Relaxed structures: P312 SrGeTeO6(0001) on Fd-3m Si(111)

4 cells of SrGeTeO6(0001) on 7 of Si(111), with [2-1-10] along [2-31]; the film is strained by +0.3% and +0.3% in the plane and +0.1% along its normal. The learned potential PET-MAD placed the film on the substrate, for up to three pairs of terminations. DFT then relaxed up to 6 Å on each side of the interface, with the rest of the substrate held and the rest of the film rigid, and the same atoms of each slab alone.

The interface (16 Ge, 7 H, 96 O, 112 Si, 16 Sr and 16 Te atoms), relaxed in r2SCAN+rVV10:
263
Lattice="-1.9202 9.9774 0 -7.6806 -6.6516 0 0 0 61.44" pbc="T T F"
H -5.749 -3.32 6.867
H -7.669 0.006 6.867
H -3.829 0.006 6.867
H -9.589 3.332 6.867
H -5.749 3.332 6.867
H -1.909 3.332 6.867
H -3.829 6.657 6.867
Si -5.752 -3.322 8.36
Si -7.672 0.004 8.36
Si -3.832 0.004 8.36
Si -9.592 3.33 8.36
Si -5.752 3.33 8.36
Si -1.911 3.33 8.36
Si -3.832 6.655 8.36
Si -7.673 -2.215 9.116
Si -3.833 -2.215 9.116
Si -5.753 1.111 9.116
Si -1.913 1.111 9.116
Si -7.673 4.437 9.116
Si -3.833 4.437 9.116
Si -1.912 7.763 9.116
Si -7.671 -2.214 11.466
Si -3.831 -2.214 11.466
Si -5.751 1.112 11.466
Si -1.911 1.112 11.466
Si -7.671 4.438 11.466
Si -3.831 4.438 11.466
Si -1.911 7.764 11.466
Si -7.671 -4.431 12.245
Si -5.751 -1.106 12.245
Si -1.911 -1.106 12.245
Si -7.671 2.22 12.245
Si -3.831 2.22 12.245
Si -5.751 5.546 12.245
Si -1.91 5.546 12.245
Si -7.681 -4.434 14.592
Si -5.76 -1.109 14.592
Si -1.92 -1.109 14.592
Si -7.681 2.217 14.592
Si -3.84 2.217 14.592
Si -5.76 5.543 14.592
Si -1.92 5.543 14.592
Si -5.76 -3.326 15.376
Si -7.681 0 15.376
Si -3.84 0 15.376
Si 0 0 15.376
Si -5.76 3.326 15.376
Si -1.92 3.326 15.376
Si -3.84 6.652 15.376
Si -5.76 -3.326 17.727
Si -7.681 0 17.727
Si -3.84 0 17.727
Si 0 0 17.727
Si -5.76 3.326 17.727
Si -1.92 3.326 17.727
Si -3.84 6.652 17.727
Si -7.681 -2.217 18.511
Si -3.84 -2.217 18.511
Si -5.76 1.109 18.511
Si -1.92 1.109 18.511
Si -7.681 4.434 18.511
Si -3.84 4.434 18.511
Si -1.92 7.76 18.511
Si -7.681 -2.217 20.863
Si -3.84 -2.217 20.863
Si -5.76 1.109 20.863
Si -1.92 1.109 20.863
Si -7.681 4.434 20.863
Si -3.84 4.434 20.863
Si -1.92 7.76 20.863
Si -7.681 -4.434 21.647
Si -5.76 -1.109 21.647
Si -1.92 -1.109 21.647
Si -7.681 2.217 21.647
Si -3.84 2.217 21.647
Si -5.76 5.543 21.647
Si -1.92 5.543 21.647
Si -7.681 -4.434 23.998
Si -5.76 -1.109 23.998
Si -1.92 -1.109 23.998
Si -7.681 2.217 23.998
Si -3.84 2.217 23.998
Si -5.76 5.543 23.998
Si -1.92 5.543 23.998
Si -5.76 -3.326 24.782
Si -7.681 0 24.782
Si -3.84 0 24.782
Si 0 0 24.782
Si -5.76 3.326 24.782
Si -1.92 3.326 24.782
Si -3.84 6.652 24.782
Si -7.669 -6.631 27.148
Si -5.763 -3.333 27.134
Si -7.686 0.014 27.142
Si -3.843 0.007 27.139
Si -5.752 3.323 27.144
Si -3.825 6.652 27.142
Si -1.906 3.347 27.153
Si -7.647 -2.196 27.935
Si -3.838 -2.226 27.877
Si -5.76 1.102 27.934
Si -1.926 1.118 27.912
Si -7.652 4.439 27.947
Si -3.844 4.434 27.942
Si -1.929 7.79 27.936
Si -7.755 -2.243 30.306
Si -3.815 -2.223 30.276
Si -5.833 1.185 30.331
Si -1.799 1.168 30.306
Si -7.715 4.342 30.316
Si -3.699 4.502 30.338
Si -1.738 7.73 30.298
Si -1.819 -1.114 30.558
Si -5.791 -1.094 30.667
Si -3.807 2.221 30.729
Si -5.752 5.485 30.695
Si -7.592 -4.424 31.145
Si -7.642 2.241 31.341
Si -1.86 5.603 31.27
Sr -1.241 3.497 33.75
Sr -2.158 8.376 33.71
O -3.526 1.518 34.847
O -6.005 -4.192 34.857
O -7.428 -1.859 34.919
O -4.66 -1.716 34.895
O -2.086 -0.852 34.908
O -6.998 0.797 34.855
O -0.816 1.524 34.885
O -8.431 3.116 34.923
O -5.642 3.268 34.9
O -3.098 4.135 34.935
O -4.468 6.508 34.861
O -1.772 6.462 34.909
Te -5.967 -2.614 35.946
Ge -3.155 -2.05 35.94
Te -6.954 2.374 35.944
Ge -6.947 -5.36 35.998
Ge -7.901 -0.384 36.02
Te -2.207 0.74 35.997
Ge -4.141 2.927 35.953
Te -3.177 5.716 36.034
O -4.415 -2.95 37.044
O -3.249 -0.481 37.043
O -5.399 2.027 37.042
O -7.483 3.886 37.049
O -7.061 -3.793 37.055
O -6.507 -1.103 37.056
O -0.618 0.433 37.061
O -8.032 1.186 37.063
O -2.697 2.269 37.059
O -4.226 4.502 37.077
O -1.574 5.395 37.077
O -3.64 7.265 37.069
Sr -5.058 0.162 38.684
Sr -1.203 3.491 38.689
Sr -6.035 5.152 38.687
Sr -2.163 8.499 38.689
O -5.923 -4.225 40.312
O -7.466 -1.872 40.313
O -4.656 -1.711 40.313
O -2.082 -0.899 40.312
O -6.883 0.764 40.312
O -3.626 1.454 40.313
O -0.816 1.615 40.313
O -8.426 3.117 40.313
O -5.616 3.277 40.313
O -3.042 4.09 40.312
O -4.586 6.442 40.313
O -1.776 6.603 40.313
Ge -6.975 -5.374 41.381
Te -6.015 -2.603 41.378
Ge -3.135 -2.048 41.381
Ge -7.935 -0.385 41.381
Te -2.174 0.723 41.378
Te -6.975 2.386 41.378
Ge -4.095 2.94 41.381
Te -3.134 5.712 41.378
O -7.13 -3.801 42.43
O -4.419 -2.969 42.431
O -6.495 -1.038 42.429
O -3.29 -0.475 42.43
O -0.579 0.357 42.431
O -8.09 1.188 42.43
O -5.379 2.02 42.431
O -2.654 2.288 42.429
O -7.455 3.951 42.429
O -4.25 4.514 42.43
O -1.539 5.346 42.431
O -3.614 7.276 42.429
Sr -5.056 0.17 44.095
Sr -1.216 3.495 44.095
Sr -6.016 5.158 44.095
Sr -2.176 8.484 44.095
O -5.923 -4.225 45.716
O -7.466 -1.872 45.717
O -4.656 -1.711 45.717
O -2.082 -0.899 45.716
O -6.883 0.764 45.716
O -3.626 1.454 45.717
O -0.816 1.615 45.717
O -8.426 3.117 45.717
O -5.616 3.277 45.717
O -3.042 4.09 45.716
O -4.586 6.442 45.717
O -1.776 6.603 45.717
Ge -6.975 -5.374 46.785
Te -6.015 -2.603 46.781
Ge -3.135 -2.048 46.785
Ge -7.935 -0.385 46.785
Te -2.174 0.723 46.781
Te -6.975 2.386 46.781
Ge -4.095 2.94 46.785
Te -3.134 5.712 46.781
O -7.13 -3.801 47.834
O -4.419 -2.969 47.834
O -6.495 -1.038 47.833
O -3.29 -0.475 47.834
O -0.579 0.357 47.834
O -8.09 1.188 47.834
O -5.379 2.02 47.834
O -2.654 2.288 47.833
O -7.455 3.951 47.833
O -4.25 4.514 47.834
O -1.539 5.346 47.834
O -3.614 7.276 47.833
Sr -5.049 0.163 49.494
Sr -1.224 3.501 49.497
Sr -6.009 5.152 49.494
Sr -2.185 8.489 49.497
O -5.923 -4.214 51.101
O -7.465 -1.851 51.106
O -4.664 -1.74 51.125
O -2.075 -0.88 51.137
O -6.883 0.774 51.101
O -3.613 1.419 51.132
O -0.844 1.65 51.122
O -8.425 3.137 51.106
O -5.624 3.249 51.125
O -3.035 4.108 51.137
O -4.573 6.407 51.132
O -1.804 6.639 51.122
Ge -7.014 -5.354 52.223
Te -6.053 -2.608 52.163
Ge -3.101 -2.062 52.183
Ge -7.974 -0.365 52.223
Te -2.141 0.734 52.237
Te -7.013 2.38 52.163
Ge -4.061 2.926 52.183
Te -3.101 5.723 52.237
O -6.511 -1.059 53.246
O -7.471 3.93 53.246
O -7.002 -3.814 53.306
O -4.478 -2.822 53.319
O -3.235 -0.516 53.274
O -0.577 0.398 53.266
O -7.962 1.175 53.306
O -5.438 2.166 53.319
O -2.799 2.166 53.346
O -4.195 4.473 53.274
O -1.537 5.387 53.266
O -3.759 7.155 53.346
Sr -5.039 0.222 54.464
Sr -5.999 5.21 54.464

The strained slab of P312 SrGeTeO6(0001) alone (16 Ge, 96 O, 16 Sr and 16 Te atoms), relaxed in r2SCAN+rVV10:
144
Lattice="-1.9202 9.9774 0 -7.6806 -6.6516 0 0 0 34.56" pbc="T T F"
Sr -1.155 3.474 6.913
Sr -2.116 8.462 6.913
O -6.03 -4.148 8.03
O -6.99 0.841 8.029
O -0.807 1.51 8.046
O -1.767 6.498 8.046
O -7.419 -1.826 8.096
O -4.631 -1.696 8.111
O -2.046 -0.871 8.121
O -3.513 1.497 8.066
O -8.38 3.162 8.095
O -5.591 3.293 8.111
O -3.006 4.118 8.121
O -4.473 6.485 8.066
Te -5.955 -2.582 9.137
Te -6.915 2.407 9.137
Ge -6.923 -5.331 9.185
Ge -3.136 -2.065 9.15
Ge -7.883 -0.342 9.185
Te -2.186 0.731 9.2
Ge -4.096 2.924 9.15
Te -3.146 5.719 9.2
O -7.064 -3.763 10.235
O -4.415 -2.948 10.249
O -6.495 -1.066 10.232
O -0.578 0.443 10.236
O -8.024 1.226 10.235
O -5.375 2.041 10.249
O -7.455 3.923 10.233
O -1.538 5.432 10.236
O -3.207 -0.491 10.261
O -2.658 2.263 10.263
O -4.167 4.497 10.261
O -3.618 7.252 10.263
Sr -5.035 0.171 11.875
Sr -1.188 3.521 11.876
Sr -5.995 5.16 11.875
Sr -2.148 8.509 11.876
O -5.901 -4.21 13.503
O -7.444 -1.857 13.504
O -4.635 -1.696 13.504
O -2.061 -0.884 13.503
O -6.861 0.779 13.503
O -3.604 1.469 13.504
O -0.794 1.629 13.504
O -8.404 3.131 13.504
O -5.595 3.292 13.504
O -3.021 4.105 13.503
O -4.564 6.457 13.504
O -1.754 6.618 13.504
Ge -6.954 -5.359 14.572
Te -5.993 -2.588 14.568
Ge -3.113 -2.034 14.572
Ge -7.913 -0.371 14.572
Te -2.153 0.738 14.568
Te -6.953 2.401 14.568
Ge -4.073 2.955 14.572
Te -3.113 5.727 14.568
O -7.108 -3.786 15.621
O -4.397 -2.954 15.621
O -6.473 -1.023 15.62
O -3.268 -0.46 15.621
O -0.557 0.372 15.621
O -8.069 1.203 15.621
O -5.358 2.035 15.621
O -2.633 2.303 15.62
O -7.433 3.965 15.62
O -4.228 4.528 15.621
O -1.517 5.361 15.621
O -3.593 7.291 15.62
Sr -5.035 0.185 17.285
Sr -1.194 3.51 17.285
Sr -5.995 5.173 17.285
Sr -2.154 8.499 17.285
O -5.901 -4.21 18.906
O -7.444 -1.857 18.907
O -4.635 -1.696 18.907
O -2.061 -0.884 18.906
O -6.861 0.779 18.906
O -3.604 1.469 18.907
O -0.794 1.629 18.907
O -8.404 3.131 18.907
O -5.595 3.292 18.907
O -3.021 4.105 18.906
O -4.564 6.457 18.907
O -1.754 6.618 18.907
Ge -6.954 -5.359 19.975
Te -5.993 -2.588 19.971
Ge -3.113 -2.034 19.975
Ge -7.913 -0.371 19.975
Te -2.153 0.738 19.971
Te -6.953 2.401 19.971
Ge -4.073 2.955 19.975
Te -3.113 5.727 19.971
O -7.108 -3.786 21.024
O -4.397 -2.954 21.024
O -6.473 -1.023 21.023
O -3.268 -0.46 21.024
O -0.557 0.372 21.024
O -8.069 1.203 21.024
O -5.358 2.035 21.024
O -2.633 2.303 21.023
O -7.433 3.965 21.023
O -4.228 4.528 21.024
O -1.517 5.361 21.024
O -3.593 7.291 21.023
Sr -5.028 0.178 22.684
Sr -1.203 3.516 22.687
Sr -5.988 5.167 22.684
Sr -2.163 8.504 22.687
O -5.901 -4.199 24.291
O -7.443 -1.836 24.297
O -4.643 -1.725 24.315
O -2.053 -0.865 24.328
O -6.861 0.789 24.291
O -3.591 1.433 24.322
O -0.822 1.665 24.312
O -8.403 3.152 24.297
O -5.603 3.264 24.315
O -3.013 4.123 24.328
O -4.551 6.422 24.322
O -1.783 6.654 24.312
Ge -6.992 -5.339 25.414
Te -6.031 -2.593 25.354
Ge -3.079 -2.048 25.373
Ge -7.952 -0.35 25.414
Te -2.12 0.749 25.427
Te -6.992 2.395 25.354
Ge -4.039 2.941 25.373
Te -3.08 5.737 25.427
O -6.49 -1.044 26.436
O -7.45 3.945 26.436
O -6.981 -3.799 26.497
O -4.457 -2.807 26.509
O -3.214 -0.501 26.465
O -0.555 0.413 26.456
O -7.941 1.19 26.497
O -5.417 2.181 26.509
O -2.777 2.181 26.537
O -4.174 4.488 26.465
O -1.516 5.402 26.456
O -3.737 7.17 26.537
Sr -5.018 0.237 27.654
Sr -5.978 5.225 27.654
